Relaxed point defects in CuCd2InS4 (I-4)

Each is one defect in a periodic cell, named by the atoms that it adds and removes. Nearby atoms may have rearranged, and its site needn't be the most stable one. Unless it was free, the lattice is the bulk crystal's, which may come from another functional.

One S vacancy (Cd12Cu6In6S23, charge +2), relaxed in r2SCAN:
47
Lattice="2.8617 -8.5851 -5.6675 2.8617 8.5851 -5.6675 8.5851 -2.8617 5.6675" pbc="T T T"
Cd 5.743 -2.822 -8.423
S 7.328 -4.234 -6.956
S 4.151 -1.518 -6.969
S 9.885 -1.467 -7.023
S 7.28 1.52 -7.029
S 4.19 4.228 -7.017
Cd 5.679 -5.745 -5.67
Cu 14.263 -2.875 -5.664
Cu 8.625 -2.824 -5.677
Cd 5.76 0.004 -5.724
Cu 2.924 2.865 -5.69
Cu 2.87 -2.882 -5.638
S 7.181 -1.605 -4.364
S 4.174 1.475 -4.356
S 9.918 1.586 -4.354
S 7.245 4.167 -4.382
S 7.217 -7.249 -4.312
S 4.228 -4.169 -4.322
S 9.95 -4.135 -4.308
S 12.922 -1.561 -4.327
S 4.2 7.277 -4.329
Cd 8.902 -0.322 -3.168
In 5.381 3.19 -3.197
Cd 2.858 -5.726 -2.865
In 5.7 -8.572 -2.845
Cd 8.605 -5.727 -2.82
In 5.716 -2.9 -2.816
In 11.483 -2.848 -2.776
Cd 2.774 -0.01 -2.799
In 11.462 2.828 -2.848
S 4.45 -1.308 -1.391
S 10.159 4.393 -1.423
S 10.171 -7.054 -1.34
S 7.039 -4.371 -1.348
S 10.152 -1.348 -1.296
S 1.262 1.356 -1.32
Cu 5.721 -5.714 -0.061
Cd 2.87 -2.786 -0.069
Cd 8.613 -8.559 -0.041
Cd 8.59 -2.909 0.007
Cu 5.385 -0.357 0.379
Cd 8.962 3.169 0.353
S 10.095 -4.448 1.346
S 7.129 -1.317 1.343
S 10.16 1.267 1.383
Cd 5.685 -2.826 2.826
In 8.575 0.012 2.857

One S vacancy (Cd12Cu6In6S23, charge -2), relaxed in r2SCAN:
47
Lattice="2.8617 -8.5851 -5.6675 2.8617 8.5851 -5.6675 8.5851 -2.8617 5.6675" pbc="T T T"
Cd 5.834 -2.94 -8.457
In 8.585 0.01 -8.485
S 4.21 -1.508 -7.067
S 4.111 4.252 -7.052
S 9.903 -1.483 -7.008
S 7.282 1.52 -7.022
S 7.412 -4.173 -6.941
Cd 5.77 -5.633 -5.751
Cu 2.895 -8.571 -5.651
Cu 2.905 -2.835 -5.703
Cd 5.73 -0.022 -5.63
Cd 11.414 0.028 -5.625
Cd 5.73 5.63 -5.624
Cu 8.583 -2.781 -5.53
S 10.077 -4.274 -4.482
S 4.115 1.55 -4.533
S 7.221 -7.245 -4.317
S 4.259 -4.117 -4.317
S 12.975 -1.533 -4.328
S 9.912 1.588 -4.327
S 7.145 4.083 -4.262
S 4.249 7.281 -4.32
S 7.349 -1.349 -4.156
Cd 8.678 -5.662 -2.895
In 11.436 -2.905 -2.905
In 5.813 -2.789 -2.87
Cd 2.891 0.077 -2.933
Cd 8.531 5.653 -2.877
Cd 2.864 -5.677 -2.825
In 5.777 2.32 -2.569
Cd 8.348 0.605 -2.346
S 10.052 -1.349 -1.548
S 7.042 -4.369 -1.387
S 4.371 -1.381 -1.382
S 10.181 4.444 -1.352
S 10.148 -7.079 -1.337
S 1.343 1.374 -1.341
Cd 8.598 2.505 -0.365
Cd 8.642 -2.836 -0.09
Cu 11.317 -0.032 -0.132
Cu 5.697 -5.674 0.017
Cu 5.429 -0.302 0.265
S 10.096 -4.408 1.304
S 7.116 -1.32 1.339
S 10.154 1.286 1.393
In 8.543 -5.663 2.796
In 8.621 0.025 2.833

One S vacancy (Cd12Cu6In6S23, charge +1, atomic moments summing to 0.6 μB), relaxed in r2SCAN:
47
Lattice="2.8617 -8.5851 -5.6675 2.8617 8.5851 -5.6675 8.5851 -2.8617 5.6675" pbc="T T T"
Cd 5.826 -2.913 -8.463
In 8.547 0.006 -8.499
S 4.192 -1.517 -7.052
S 7.377 -4.306 -7.026
S 9.864 -1.492 -7.013
S 7.274 1.518 -7.014
S 4.169 4.237 -7.044
Cd 5.718 -5.692 -5.71
Cu 8.543 -2.865 -5.699
Cu 2.895 -2.83 -5.686
Cu 14.271 -2.845 -5.677
Cd 5.674 0.043 -5.69
Cu 2.917 2.877 -5.692
Cd 5.702 5.714 -5.644
S 7.175 -1.563 -4.359
S 9.921 1.612 -4.365
S 7.197 -7.253 -4.312
S 4.217 -4.153 -4.346
S 9.925 -4.126 -4.318
S 12.924 -1.546 -4.325
S 4.22 1.593 -4.315
S 7.213 4.142 -4.345
S 4.187 7.294 -4.337
Cd 8.726 -0.131 -3.046
Cd 2.874 -5.716 -2.859
Cd 2.838 0.045 -2.861
Cd 8.602 -5.734 -2.831
In 5.703 -2.875 -2.835
In 11.459 -2.837 -2.799
In 5.927 2.645 -2.734
S 7.039 -4.354 -1.375
S 4.387 -1.355 -1.379
S 10.152 4.417 -1.421
S 10.159 -7.056 -1.331
S 10.129 -1.315 -1.324
S 1.284 1.367 -1.337
Cu 5.7 -5.663 -0.052
Cd 8.582 -8.573 -0.032
Cd 8.582 -2.885 -0.01
Cu 5.377 -0.335 0.322
Cd 8.868 3.131 0.265
S 10.105 -4.416 1.322
S 7.111 -1.296 1.33
S 10.115 1.281 1.347
In 8.605 -5.717 2.804
Cd 5.653 -2.845 2.779
In 8.573 0.016 2.857

One S vacancy (Cd12Cu6In6S23, charge -1, atomic moments summing to 0.6 μB), relaxed in r2SCAN:
47
Lattice="2.8617 -8.5851 -5.6675 2.8617 8.5851 -5.6675 8.5851 -2.8617 5.6675" pbc="T T T"
Cd 5.792 -2.936 -8.483
In 8.564 0.004 -8.487
S 4.2 -1.49 -7.059
S 7.413 -4.245 -7.01
S 9.887 -1.485 -7.011
S 7.287 1.528 -7.011
S 4.138 4.233 -7.045
Cd 5.76 -5.669 -5.746
Cu 2.906 -2.833 -5.701
Cd 5.707 5.679 -5.651
Cu 8.565 -2.819 -5.588
Cd 5.732 -0.011 -5.634
Cd 11.404 0.024 -5.63
S 10.035 -4.263 -4.467
S 4.217 1.595 -4.389
S 7.215 -7.258 -4.312
S 4.27 -4.126 -4.337
S 12.957 -1.54 -4.333
S 9.907 1.584 -4.301
S 7.197 4.155 -4.313
S 4.218 7.284 -4.325
S 7.345 -1.39 -4.186
Cd 8.662 -5.685 -2.876
In 11.416 -2.882 -2.899
In 5.805 -2.809 -2.869
Cd 2.882 0.075 -2.902
Cd 2.878 -5.689 -2.846
Cd 8.558 5.691 -2.845
In 5.957 2.523 -2.673
Cd 8.322 0.52 -2.438
S 10.082 -1.302 -1.479
S 7.054 -4.365 -1.382
S 4.395 -1.365 -1.384
S 10.147 -7.079 -1.326
S 1.307 1.355 -1.335
S 10.134 4.365 -1.343
Cd 8.5 2.536 -0.337
Cd 8.643 -2.842 -0.083
Cu 11.392 -0.044 -0.058
Cu 5.722 -5.678 0.011
Cu 11.429 5.71 -0.005
Cu 5.42 -0.334 0.309
S 10.111 -4.399 1.314
S 7.128 -1.33 1.346
S 10.101 1.291 1.348
In 8.576 -5.68 2.801
In 8.607 0.024 2.843

One In vacancy (Cd12Cu6In5S24, charge -3), relaxed in r2SCAN:
47
Lattice="2.8617 -8.5851 -5.6675 2.8617 8.5851 -5.6675 8.5851 -2.8617 5.6675" pbc="T T T"
In 8.572 -0.018 -8.504
Cd 5.729 2.872 -8.466
Cd 5.831 -2.959 -8.408
S 7.391 -4.287 -7.076
S 4.194 -1.487 -7.026
S 9.895 -1.508 -7.009
S 7.289 1.485 -7.008
S 4.143 4.233 -7.013
Cd 5.833 -5.646 -5.777
Cu 8.504 -2.884 -5.715
Cu 2.882 -2.839 -5.671
Cd 11.438 -0.001 -5.669
Cu 2.867 8.55 -5.663
Cu 2.882 2.805 -5.642
Cd 5.816 5.612 -5.569
Cd 5.617 0.111 -5.548
S 7.219 -7.315 -4.328
S 4.226 -4.177 -4.32
S 9.956 -4.141 -4.35
S 12.956 -1.563 -4.311
S 7.221 -1.529 -4.332
S 9.944 1.571 -4.34
S 4.266 1.686 -4.255
S 7.163 4.042 -4.264
S 4.228 7.25 -4.325
Cd 8.594 -5.721 -2.895
Cd 2.96 0.117 -2.906
Cd 8.484 5.592 -2.914
In 11.434 -2.876 -2.822
In 5.716 -2.816 -2.844
Cd 8.447 0.118 -2.762
In 11.434 2.875 -2.83
S 10.154 -7.076 -1.354
S 7.041 -4.359 -1.386
S 10.119 -1.334 -1.388
S 6.902 1.419 -1.393
S 4.393 -1.366 -1.331
S 1.306 1.355 -1.316
S 10.123 4.353 -1.329
Cd 8.486 2.753 -0.099
Cu 5.68 -5.653 0.012
Cd 8.588 -2.842 -0.013
Cu 5.792 0.002 -0.033
S 10.086 1.325 1.344
S 10.09 -4.404 1.357
S 7.082 -1.337 1.393
In 8.623 -0.011 2.823

One In vacancy (Cd12Cu6In5S24, charge -2, atomic moments summing to 0.8 μB), relaxed in r2SCAN:
47
Lattice="2.8617 -8.5851 -5.6675 2.8617 8.5851 -5.6675 8.5851 -2.8617 5.6675" pbc="T T T"
In 8.563 -0.023 -8.496
Cd 5.736 2.872 -8.474
Cd 5.83 -2.952 -8.422
S 7.392 -4.267 -7.052
S 4.192 -1.497 -7.03
S 9.896 -1.511 -7.008
S 7.289 1.49 -7.003
S 4.148 4.235 -7.018
Cd 5.828 -5.661 -5.772
Cu 8.503 -2.878 -5.692
Cu 2.878 -2.832 -5.664
Cu 2.873 8.546 -5.658
Cd 5.604 0.116 -5.571
Cu 2.877 2.809 -5.638
Cd 5.822 5.606 -5.569
S 7.213 -7.322 -4.321
S 4.228 -4.178 -4.333
S 9.959 -4.141 -4.336
S 12.963 -1.561 -4.318
S 7.206 -1.524 -4.341
S 9.939 1.576 -4.346
S 4.253 1.688 -4.253
S 4.234 7.243 -4.329
S 7.158 4.027 -4.249
Cd 8.593 -5.729 -2.887
Cd 2.951 0.106 -2.9
Cd 8.482 5.595 -2.918
In 11.451 -2.868 -2.826
In 5.71 -2.828 -2.848
Cd 8.466 0.111 -2.789
S 10.158 -7.072 -1.353
S 7.04 -4.359 -1.388
S 10.123 -1.332 -1.384
S 6.915 1.395 -1.381
S 4.397 -1.368 -1.337
S 1.304 1.35 -1.32
S 10.123 4.362 -1.333
Cd 8.492 2.775 -0.099
Cd 8.582 -8.585 -0.005
Cu 5.679 -5.639 0.014
Cd 8.587 -2.849 -0.013
Cu 5.797 0.002 -0.03
S 10.087 1.322 1.34
S 10.086 -4.404 1.357
S 7.08 -1.327 1.382
In 8.569 -5.706 2.836
In 8.619 -0.011 2.832

One interstitial S atom (Cd12Cu6In6S25, charge -2), loosely relaxed in r2SCAN:
49
Lattice="2.8617 -8.5851 -5.6675 2.8617 8.5851 -5.6675 8.5851 -2.8617 5.6675" pbc="T T T"
In 8.395 0.038 -8.496
Cd 5.765 -2.876 -8.372
S 9.843 -1.434 -7.073
S 4.166 4.265 -7.063
S 7.354 -4.284 -6.983
S 4.153 -1.471 -6.983
S 7.177 1.516 -6.92
Cd 5.594 -5.687 -5.729
Cu 8.637 -2.842 -5.736
Cd 5.674 -0.02 -5.563
Cu 2.913 -2.786 -5.547
S 7.211 -1.632 -4.398
S 4.096 1.532 -4.392
S 9.985 1.614 -4.416
S 7.14 4.206 -4.444
S 6.867 -7.286 -4.336
S 4.272 -4.08 -4.261
S 10.018 -3.891 -4.285
S 13.014 -1.5 -4.303
S 4.106 7.252 -4.317
Cd 8.656 -0.048 -3.042
In 5.654 2.855 -2.997
Cd 2.91 -5.657 -2.842
Cd 8.684 -5.717 -2.833
In 5.78 -2.824 -2.775
In 11.509 -2.748 -2.792
Cd 8.471 5.612 -2.802
Cd 2.831 0.089 -2.73
S 7.027 1.304 -1.797
S 7.062 -4.421 -1.391
S 10.11 -1.296 -1.354
S 1.16 1.415 -1.396
S 4.46 -1.292 -1.32
S 10.094 4.32 -1.31
S 10.237 -7.059 -1.095
Cd 8.679 -2.971 -0.053
Cd 2.81 -2.753 -0.051
Cu 11.455 0.049 -0.083
Cd 8.611 -8.602 -0.043
Cu 5.697 -5.689 -0.035
Cu 5.851 -0.048 0.018
Cu 11.402 5.726 -0.029
Cd 8.627 2.823 0.068
S 7.004 1.421 1.238
S 10.147 -4.392 1.444
S 7.101 -1.699 1.358
S 10.337 1.288 1.431
In 8.456 0.102 2.703
In 8.549 -5.69 2.812

One interstitial S atom (Cd12Cu6In6S25, charge -1, atomic moments summing to 0.8 μB), relaxed in r2SCAN:
49
Lattice="2.8617 -8.5851 -5.6675 2.8617 8.5851 -5.6675 8.5851 -2.8617 5.6675" pbc="T T T"
In 8.427 0 -8.504
Cd 5.757 -2.867 -8.382
S 9.852 -1.448 -7.056
S 7.337 -4.271 -6.971
S 4.155 -1.474 -6.978
S 7.207 1.507 -6.962
S 4.175 4.269 -7.049
Cd 5.583 -5.679 -5.735
Cu 8.649 -2.861 -5.715
Cu 2.889 -2.794 -5.57
Cd 5.695 -0.013 -5.599
S 6.903 -7.293 -4.362
S 7.219 -1.624 -4.396
S 4.118 1.522 -4.389
S 9.963 1.602 -4.39
S 7.138 4.171 -4.41
S 4.254 -4.081 -4.267
S 10.018 -3.936 -4.276
S 13.002 -1.501 -4.312
S 4.111 7.255 -4.327
Cd 8.656 -0.071 -3.017
In 5.619 2.858 -2.965
Cd 2.895 -5.665 -2.842
Cd 8.638 -5.701 -2.822
In 5.786 -2.832 -2.794
In 11.516 -2.761 -2.794
Cd 8.462 5.625 -2.812
Cd 2.835 0.081 -2.745
S 7.019 1.302 -1.744
S 7.035 -4.413 -1.365
S 1.166 1.401 -1.395
S 4.473 -1.295 -1.31
S 10.126 -1.3 -1.349
S 10.104 4.347 -1.344
S 10.214 -7.047 -1.139
Cd 8.671 -2.952 -0.066
Cu 11.467 0.042 -0.072
Cd 8.605 -8.588 -0.035
Cu 5.685 -5.71 -0.024
Cd 2.821 -2.774 -0.02
Cu 5.863 0.018 0.019
Cd 8.651 2.849 0.034
Cu 11.399 5.728 -0.025
S 7.021 1.432 1.245
S 7.073 -1.637 1.333
S 10.129 -4.383 1.429
S 10.321 1.298 1.414
In 8.493 0.095 2.724
In 8.559 -5.702 2.812

One interstitial Cd atom (Cd13Cu6In6S24, charge +2), relaxed in r2SCAN:
49
Lattice="2.8617 -8.5851 -5.6675 2.8617 8.5851 -5.6675 8.5851 -2.8617 5.6675" pbc="T T T"
Cd 5.948 -2.882 -8.457
In 8.558 -0.031 -8.501
S 7.273 1.518 -7.064
S 9.865 -1.553 -7.032
S 4.219 -1.373 -6.999
S 4.146 4.238 -7.031
S 7.303 -4.301 -6.931
Cd 5.674 -5.786 -5.659
Cu 8.539 -2.844 -5.702
Cu 8.526 2.85 -5.689
Cu 2.927 2.855 -5.714
Cd 11.294 -0.072 -5.583
Cd 5.838 0.111 -5.558
S 7.193 -7.359 -4.361
S 4.213 -4.156 -4.39
S 12.984 -1.516 -4.371
S 4.215 7.268 -4.35
S 9.979 -4.14 -4.253
S 7.242 -1.584 -4.323
S 4.173 1.558 -4.324
S 9.891 1.587 -4.337
S 7.18 4.13 -4.342
Cd 2.869 -5.662 -2.854
Cd 11.453 -5.723 -2.906
In 5.686 -2.863 -2.873
Cd 2.858 -0.075 -2.885
Cd 8.541 0.03 -2.854
In 5.689 2.848 -2.855
Cd 8.538 5.681 -2.88
Cd 8.34 -5.761 -2.838
In 11.464 -2.588 -2.79
S 10.075 -7.222 -1.374
S 4.409 -1.377 -1.376
S 6.953 1.321 -1.358
S 10.168 4.387 -1.396
S 6.944 -4.36 -1.342
S 10.071 -1.269 -1.287
S 1.325 1.244 -1.331
Cd 8.563 2.867 -0.284
Cu 11.44 -5.746 -0.074
Cd 2.866 -2.87 -0.03
Cd 8.563 -2.915 -0.044
Cu 5.689 -0.047 -0.029
Cu 11.425 5.685 0.004
S 10.081 -4.456 1.27
S 7.021 -1.375 1.27
S 10.044 1.274 1.401
In 8.594 -5.731 2.783
In 8.547 -0.293 2.825

One interstitial In atom (Cd12Cu6In7S24, charge +3), loosely relaxed in r2SCAN:
49
Lattice="2.8617 -8.5851 -5.6675 2.8617 8.5851 -5.6675 8.5851 -2.8617 5.6675" pbc="T T T"
Cu 5.717 -0.021 -11.296
In 8.569 -0.023 -8.473
Cd 6.09 -2.879 -8.412
S 7.282 1.535 -7.05
S 9.911 -1.54 -7.023
S 4.239 -1.362 -7.033
S 4.152 4.27 -7.012
S 7.347 -4.332 -6.868
Cu 8.569 -2.816 -5.722
Cu 2.946 2.873 -5.716
Cu 8.534 2.864 -5.679
Cd 5.669 -5.802 -5.629
Cd 11.29 -0.051 -5.549
Cd 5.882 0.153 -5.505
S 7.198 -7.381 -4.36
S 4.225 -4.137 -4.395
S 13.015 -1.47 -4.372
S 7.277 -1.581 -4.32
S 4.171 1.583 -4.315
S 9.906 1.615 -4.325
S 7.187 4.136 -4.333
S 4.235 7.285 -4.338
S 10.055 -4.163 -4.189
Cd 8.256 -5.746 -2.851
In 5.693 -2.839 -2.874
Cd 2.874 -0.075 -2.889
Cd 8.558 0.051 -2.854
Cd 8.555 5.676 -2.884
In 11.475 -5.697 -2.848
Cd 2.888 -5.618 -2.829
In 11.502 -2.484 -2.763
In 5.71 2.854 -2.843
S 10.094 -7.197 -1.43
S 4.419 -1.362 -1.375
S 10.205 4.419 -1.392
S 6.936 -4.337 -1.333
S 10.07 -1.231 -1.255
S 1.346 1.228 -1.314
S 6.963 1.319 -1.347
Cd 8.604 2.866 -0.377
Cu 11.449 -5.731 -0.075
Cd 2.89 -2.851 -0.02
Cd 8.569 -2.91 -0.049
Cu 5.697 -0.051 -0.029
S 10.097 -4.436 1.255
S 7.024 -1.377 1.26
S 10.02 1.346 1.484
In 8.621 -5.706 2.781
In 8.549 -0.361 2.834

One interstitial In atom (Cd12Cu6In7S24, charge +1), loosely relaxed in r2SCAN:
49
Lattice="2.8617 -8.5851 -5.6675 2.8617 8.5851 -5.6675 8.5851 -2.8617 5.6675" pbc="T T T"
Cd 5.715 -2.842 -8.426
In 8.478 0.051 -8.394
S 4.1 4.148 -7.064
S 7.32 -4.202 -6.998
S 4.152 -1.485 -6.971
S 9.862 -1.467 -6.866
S 7.241 1.56 -6.949
Cd 5.721 -5.675 -5.71
Cu 2.876 -2.861 -5.661
Cd 5.488 5.645 -5.697
Cu 2.857 -8.51 -5.637
Cu 8.607 -2.881 -5.618
Cd 5.7 0.001 -5.628
Cu 8.573 2.89 -5.649
S 7.223 -7.17 -4.297
S 4.229 -4.156 -4.337
S 9.978 -4.15 -4.295
S 7.248 -1.554 -4.344
S 12.95 -1.528 -4.314
S 4.19 1.569 -4.333
S 9.929 1.595 -4.341
S 7.2 4.103 -4.311
S 4.102 7.346 -4.272
Cd 2.888 -5.708 -2.864
In 5.766 -2.874 -2.893
Cd 2.785 0.047 -2.895
Cd 8.634 -0.022 -2.878
Cd 8.628 -5.672 -2.785
In 11.485 -2.841 -2.817
In 5.673 2.845 -2.84
Cd 8.543 5.449 -2.489
S 4.429 -1.321 -1.484
S 10.146 -1.362 -1.355
S 7.183 1.483 -1.424
S 10.162 -7.067 -1.325
S 6.999 -4.358 -1.343
S 1.32 1.362 -1.315
S 10.256 4.285 -1.219
Cu 5.775 0.254 -0.285
Cd 8.629 -2.912 -0.06
Cd 8.606 -8.538 0.039
Cu 11.408 -0.027 -0.002
Cd 8.642 2.839 0.151
S 10.092 -4.447 1.334
In 4.621 -1.414 1.257
S 7.244 -1.334 1.362
S 10.159 1.28 1.408
In 8.581 -5.733 2.796
In 8.628 0.029 2.889

One interstitial In atom (Cd12Cu6In7S24, charge +2, atomic moments summing to 0.7 μB), loosely relaxed in r2SCAN:
49
Lattice="2.8617 -8.5851 -5.6675 2.8617 8.5851 -5.6675 8.5851 -2.8617 5.6675" pbc="T T T"
Cu 5.748 0.013 -11.256
Cd 5.656 -2.836 -8.505
In 8.464 0.052 -8.383
S 7.299 -4.139 -7.043
S 4.138 -1.463 -7.025
S 9.938 -1.474 -7.009
S 4.152 4.117 -7.023
S 7.264 1.572 -6.923
Cd 5.711 -5.59 -5.734
Cu 2.889 -2.851 -5.705
Cu 8.628 -2.826 -5.702
Cd 5.683 0.006 -5.663
Cd 5.565 5.663 -5.711
S 7.257 -1.531 -4.382
S 7.179 -7.171 -4.279
S 4.216 -4.129 -4.332
S 9.955 -4.114 -4.338
S 12.959 -1.532 -4.328
S 4.208 1.588 -4.336
S 9.933 1.598 -4.299
S 7.278 4.242 -4.297
S 4.225 7.301 -4.272
Cd 2.903 -5.726 -2.862
In 5.799 -2.864 -2.921
Cd 8.577 0.006 -2.865
Cd 2.744 0.098 -2.921
In 5.676 2.947 -2.895
Cd 8.65 -5.639 -2.813
In 11.455 -2.807 -2.843
In 11.487 2.817 -2.819
Cd 8.67 5.337 -2.377
S 4.36 -1.369 -1.465
S 6.993 -4.366 -1.362
S 10.111 -1.337 -1.357
S 7.028 1.452 -1.424
S 10.131 -7.056 -1.331
S 1.342 1.345 -1.234
S 10.304 4.124 -1.06
Cu 5.205 0.568 -0.547
Cd 8.69 -2.99 -0.116
Cu 11.407 -0.034 -0.001
Cd 8.59 -8.536 0.054
Cu 5.731 -5.672 0.054
Cd 8.529 2.75 0.173
In 4.96 -1.307 1.228
S 10.126 -4.482 1.353
S 10.084 1.211 1.41
S 7.353 -1.717 1.69
In 8.63 0.005 2.978

S in place of one Cu atom (Cd12Cu5In6S25, charge +1), loosely relaxed in r2SCAN:
48
Lattice="2.8617 -8.5851 -5.6675 2.8617 8.5851 -5.6675 8.5851 -2.8617 5.6675" pbc="T T T"
Cd 5.613 -3.024 -8.446
S 7.334 -4.22 -7.028
S 9.937 -1.56 -7.015
S 4.167 -1.523 -7.011
S 7.29 1.476 -6.989
S 4.093 4.227 -7.005
Cu 8.612 -2.873 -5.672
Cd 5.707 -0.005 -5.654
Cd 5.706 5.673 -5.719
Cd 5.816 -5.63 -5.577
S 3.317 -8.045 -5.173
S 9.958 -4.209 -4.379
S 7.229 -1.582 -4.356
S 9.942 1.503 -4.38
S 7.186 4.107 -4.383
S 7.236 -7.305 -4.314
S 4.219 -4.119 -4.323
S 4.167 1.536 -4.333
S 12.968 -1.401 -4.201
S 4.29 7.14 -4.139
Cd 2.829 -0.06 -2.88
Cd 8.575 -0.015 -2.873
In 5.71 2.816 -2.864
In 11.377 2.837 -2.872
Cd 8.567 5.626 -2.89
In 5.787 -8.577 -2.763
Cd 8.56 -5.69 -2.844
In 11.409 -2.969 -2.841
In 5.728 -2.823 -2.83
Cd 2.966 -5.578 -2.689
S 10.148 -7.046 -1.366
S 7.002 -4.356 -1.351
S 10.168 -1.38 -1.41
S 6.983 1.293 -1.38
S 1.375 1.557 -1.418
S 10.094 4.302 -1.422
S 4.368 -1.36 -1.348
Cd 8.563 -8.556 -0.119
Cd 8.573 2.817 -0.122
Cu 5.744 -5.744 -0.011
Cu 11.433 -5.71 0.001
Cd 8.597 -2.859 -0.043
Cu 5.679 -0.026 -0.025
Cu 11.419 -0.042 -0.029
S 10.043 -4.446 1.324
S 7.023 -1.351 1.286
S 10.042 1.25 1.285
In 8.442 0.04 2.718

S in place of one Cd atom (Cd11Cu6In6S25, charge +2), loosely relaxed in r2SCAN:
48
Lattice="2.8617 -8.5851 -5.6675 2.8617 8.5851 -5.6675 8.5851 -2.8617 5.6675" pbc="T T T"
Cd 5.67 2.909 -8.5
Cd 5.728 -2.825 -8.437
In 8.554 -0.013 -8.4
S 7.284 -4.282 -7.034
S 9.9 -1.506 -6.96
S 4.176 4.288 -6.989
S 4.108 -1.515 -6.893
S 7.235 1.612 -6.854
Cd 5.731 -5.779 -5.655
Cu 8.635 -2.951 -5.656
S 5.558 0.319 -5.73
Cd 11.477 -0.002 -5.626
Cu 8.603 2.884 -5.601
S 4.317 1.557 -4.639
S 7.292 -1.707 -4.362
S 7.183 -7.318 -4.255
S 4.223 -4.205 -4.337
S 9.995 -4.231 -4.322
S 12.982 -1.583 -4.295
S 9.941 1.536 -4.291
S 7.234 4.25 -4.319
S 4.188 7.336 -4.264
In 5.73 -2.881 -2.872
Cd 2.84 -0.109 -2.875
Cd 8.526 -0.071 -2.897
Cd 8.585 -5.741 -2.843
In 11.444 -2.875 -2.828
In 5.843 2.909 -2.815
In 11.403 2.881 -2.812
S 10.165 -7.107 -1.371
S 6.983 -4.422 -1.361
S 10.113 -1.383 -1.358
S 4.453 -1.339 -1.385
S 1.363 1.334 -1.416
S 7.004 1.313 -1.357
S 10.151 4.395 -1.316
Cu 11.399 0.033 -0.11
Cu 11.422 -5.776 -0.015
Cd 8.528 -2.888 -0.026
Cd 2.852 -2.757 0.02
Cu 0.045 0.039 -0.031
Cu 5.676 0.018 0.023
Cd 8.63 2.8 -0.03
S 10.042 -4.459 1.308
S 7.072 -1.286 1.313
S 10.156 1.288 1.372
In 8.602 -0.025 2.798
Cd 5.757 -2.804 2.861

S in place of one Cd atom (Cd11Cu6In6S25, charge +1, atomic moments summing to 0.8 μB), loosely relaxed in r2SCAN:
48
Lattice="2.8617 -8.5851 -5.6675 2.8617 8.5851 -5.6675 8.5851 -2.8617 5.6675" pbc="T T T"
Cd 5.685 -2.852 -8.457
Cd 5.58 2.917 -8.539
In 8.51 -0.03 -8.412
S 7.264 -4.27 -7.023
S 4.103 -1.617 -6.965
S 9.851 -1.501 -6.955
S 4.144 4.32 -7.009
S 7.16 1.67 -6.824
Cd 5.712 -5.776 -5.667
Cu 8.641 -3.007 -5.663
Cd 11.427 -0.018 -5.601
Cu 8.591 2.922 -5.591
S 5.889 0.534 -5.501
S 4.375 1.694 -4.564
S 9.998 -4.269 -4.335
S 4.207 -4.227 -4.315
S 7.318 -1.764 -4.333
S 12.949 -1.61 -4.309
S 9.908 1.552 -4.289
S 7.235 4.279 -4.307
S 4.168 7.32 -4.281
S 7.153 -7.321 -4.242
In 5.74 -2.899 -2.865
Cd 2.902 -0.061 -2.945
Cd 8.52 -0.098 -2.889
Cd 8.593 -5.75 -2.832
In 11.478 -2.97 -2.805
In 5.824 2.928 -2.807
S 10.129 -7.164 -1.353
S 10.155 -1.398 -1.39
S 4.447 -1.332 -1.401
S 1.372 1.313 -1.437
S 7.006 1.319 -1.361
S 7.006 -4.417 -1.344
S 10.132 4.404 -1.33
Cu 11.425 -0.002 -0.116
Cu 11.407 -5.81 -0.031
Cd 8.559 -2.859 -0.049
Cd 2.855 -2.758 -0.001
Cu 0.039 0.031 -0.045
Cu 5.668 0.03 0.023
Cd 8.64 2.78 -0.033
S 10.063 -4.442 1.29
S 7.074 -1.284 1.307
S 10.156 1.244 1.335
In 8.535 -5.67 2.82
In 8.605 -0.029 2.799
Cd 5.741 -2.773 2.866

S in place of one In atom (Cd12Cu6In5S25, charge +1), loosely relaxed in r2SCAN:
48
Lattice="2.8617 -8.5851 -5.6675 2.8617 8.5851 -5.6675 8.5851 -2.8617 5.6675" pbc="T T T"
Cd 5.736 -2.866 -8.575
In 8.572 -0.028 -8.455
S 4.198 -1.543 -7.036
S 9.903 -1.535 -7.007
S 7.288 1.506 -7.015
S 4.162 4.23 -7.017
S 7.472 -4.407 -6.933
Cd 5.69 0.037 -5.666
Cd 5.651 -5.849 -5.589
Cu 8.624 -2.879 -5.636
Cd 11.445 -0.025 -5.639
S 4.226 -4.162 -4.366
S 7.202 -1.586 -4.362
S 4.144 1.553 -4.432
S 7.31 4.201 -4.385
S 7.223 -7.315 -4.276
S 9.948 -4.169 -4.264
S 12.979 -1.576 -4.32
S 9.937 1.564 -4.322
S 4.256 7.263 -4.326
Cd 2.877 0.023 -2.928
Cd 8.495 0.052 -2.897
Cd 2.866 -5.707 -2.834
Cd 8.588 -5.749 -2.8
In 5.707 -2.876 -2.842
In 11.475 -2.839 -2.81
S 5.727 2.912 -2.481
S 7.024 -4.362 -1.358
S 4.412 -1.34 -1.394
S 10.077 -1.319 -1.399
S 1.297 1.33 -1.379
S 10.157 4.403 -1.374
S 10.137 -7.109 -1.33
S 6.857 1.514 -1.269
Cu 5.725 -5.678 0.002
Cu 11.442 -5.727 -0.041
Cd 2.904 -2.892 -0.002
Cd 8.595 -2.871 -0.006
Cu 0.028 -0.021 0.005
Cu 5.681 -0.002 -0.022
Cu 11.411 -0.043 -0.036
Cd 8.639 2.964 0.037
S 10.084 -4.447 1.31
S 7.106 -1.25 1.286
S 10.073 1.303 1.321
In 8.595 -5.713 2.83
Cd 5.734 -2.841 2.763
In 8.578 0.004 2.839
